Relaxed structures: P63/mmc Mg(0001) on P63/mmc Ta4AlC3(0001)

7 cells of Mg(0001) on 7 of Ta4AlC3(0001), with [5-1-40] along [5-4-10]; the film is strained by −0.7% and −0.7% in the plane and +0.5% along its normal. The learned potential PET-MAD placed the film on the substrate, for up to three pairs of terminations. DFT then relaxed up to 6 Å on each side of the interface, with the rest of the substrate held and the rest of the film rigid, and the same atoms of each slab alone.

The interface (Al7C21Mg35Ta28), relaxed in r2SCAN+rVV10:
91
Lattice="-1.5592 8.102 0 -6.2369 -5.4013 0 0 0 35.84" pbc="T T F"
Al -6.237 -1.805 6.556
Al -3.118 -1.805 6.556
Al -4.677 0.896 6.556
Al -1.559 0.896 6.556
Al -6.237 3.597 6.556
Al -3.118 3.597 6.556
Al -1.559 6.297 6.556
Ta -4.681 -2.697 8.75
Ta -6.241 0.004 8.75
Ta -3.122 0.004 8.75
Ta -0.004 0.004 8.75
Ta -4.681 2.705 8.75
Ta -1.563 2.705 8.75
Ta -3.122 5.405 8.75
C -6.239 -3.6 9.943
C -4.68 -0.899 9.943
C -1.561 -0.899 9.943
C -6.239 1.801 9.943
C -3.12 1.801 9.943
C -4.68 4.502 9.943
C -1.561 4.502 9.943
Ta -6.238 -1.801 11.229
Ta -3.12 -1.801 11.229
Ta -4.679 0.899 11.229
Ta -1.56 0.899 11.229
Ta -6.238 3.6 11.229
Ta -3.12 3.6 11.229
Ta -1.56 6.3 11.229
C -4.68 -2.703 12.546
C -6.239 -0.003 12.545
C -3.12 -0.002 12.545
C -0.002 -0.002 12.543
C -4.681 2.698 12.545
C -1.561 2.698 12.546
C -3.12 5.399 12.545
Ta -6.249 -3.606 13.884
Ta -4.689 -0.902 13.884
Ta -1.57 -0.902 13.884
Ta -6.251 1.796 13.884
Ta -3.131 1.797 13.884
Ta -4.689 4.497 13.884
Ta -1.573 4.498 13.884
C -6.239 -1.809 15.173
C -3.118 -1.8 15.173
C -4.688 0.897 15.174
C -1.564 0.894 15.175
C -6.24 3.598 15.175
C -3.123 3.597 15.18
C -1.561 6.297 15.177
Ta -4.669 -2.703 16.348
Ta -1.562 2.691 16.349
Ta -1.561 8.097 16.347
Ta -6.242 -0.019 16.351
Ta -3.129 0 16.35
Ta -4.682 2.692 16.352
Ta -3.121 5.398 16.351
Mg -6.164 -3.583 18.767
Mg -4.665 -0.913 18.817
Mg -1.603 -0.829 18.77
Mg -6.272 1.73 18.768
Mg -3.114 1.822 18.804
Mg -4.675 4.461 18.802
Mg -1.583 4.489 18.81
Mg -4.033 -2.57 21.527
Mg -6.368 -0.621 21.526
Mg -3.502 0.434 21.529
Mg -3.078 3.568 21.522
Mg -0.707 1.629 21.61
Mg -5.935 2.515 21.608
Mg -2.558 6.601 21.597
Mg -5.048 -4.003 24.147
Mg -4.602 -0.916 24.147
Mg -1.707 0.241 24.147
Mg -7.053 1.013 24.147
Mg -4.157 2.17 24.147
Mg -1.261 3.328 24.147
Mg -3.711 5.257 24.147
Mg -3.934 -2.591 26.752
Mg -6.384 -0.662 26.752
Mg -3.489 0.496 26.752
Mg -0.593 1.653 26.752
Mg -5.939 2.425 26.752
Mg -3.043 3.582 26.752
Mg -2.598 6.669 26.752
Mg -5.048 -4.003 29.378
Mg -4.602 -0.916 29.378
Mg -1.706 0.241 29.378
Mg -7.052 1.013 29.378
Mg -4.157 2.17 29.378
Mg -1.261 3.327 29.378
Mg -3.711 5.256 29.378

The strained slab of P63/mmc Mg(0001) alone (Mg35), relaxed in r2SCAN+rVV10:
35
Lattice="-1.5592 8.102 0 -6.2369 -5.4013 0 0 0 24" pbc="T T F"
Mg -5.073 -3.976 6.727
Mg -4.628 -0.89 6.728
Mg -1.732 0.268 6.728
Mg -7.078 1.039 6.729
Mg -4.182 2.197 6.729
Mg -1.286 3.354 6.727
Mg -3.736 5.283 6.729
Mg -3.971 -2.589 9.402
Mg -6.421 -0.66 9.401
Mg -3.525 0.498 9.402
Mg -0.629 1.655 9.402
Mg -5.976 2.427 9.402
Mg -3.079 3.584 9.402
Mg -2.635 6.671 9.402
Mg -5.073 -3.993 11.997
Mg -4.628 -0.907 11.997
Mg -1.732 0.25 11.997
Mg -7.078 1.022 11.997
Mg -4.182 2.179 11.997
Mg -1.287 3.337 11.997
Mg -3.737 5.266 11.997
Mg -3.96 -2.582 14.603
Mg -6.41 -0.653 14.603
Mg -3.514 0.505 14.603
Mg -0.618 1.662 14.603
Mg -5.964 2.434 14.603
Mg -3.069 3.591 14.603
Mg -2.623 6.678 14.603
Mg -5.073 -3.994 17.229
Mg -4.628 -0.907 17.229
Mg -1.732 0.25 17.229
Mg -7.078 1.022 17.229
Mg -4.182 2.179 17.229
Mg -1.286 3.337 17.229
Mg -3.737 5.266 17.229
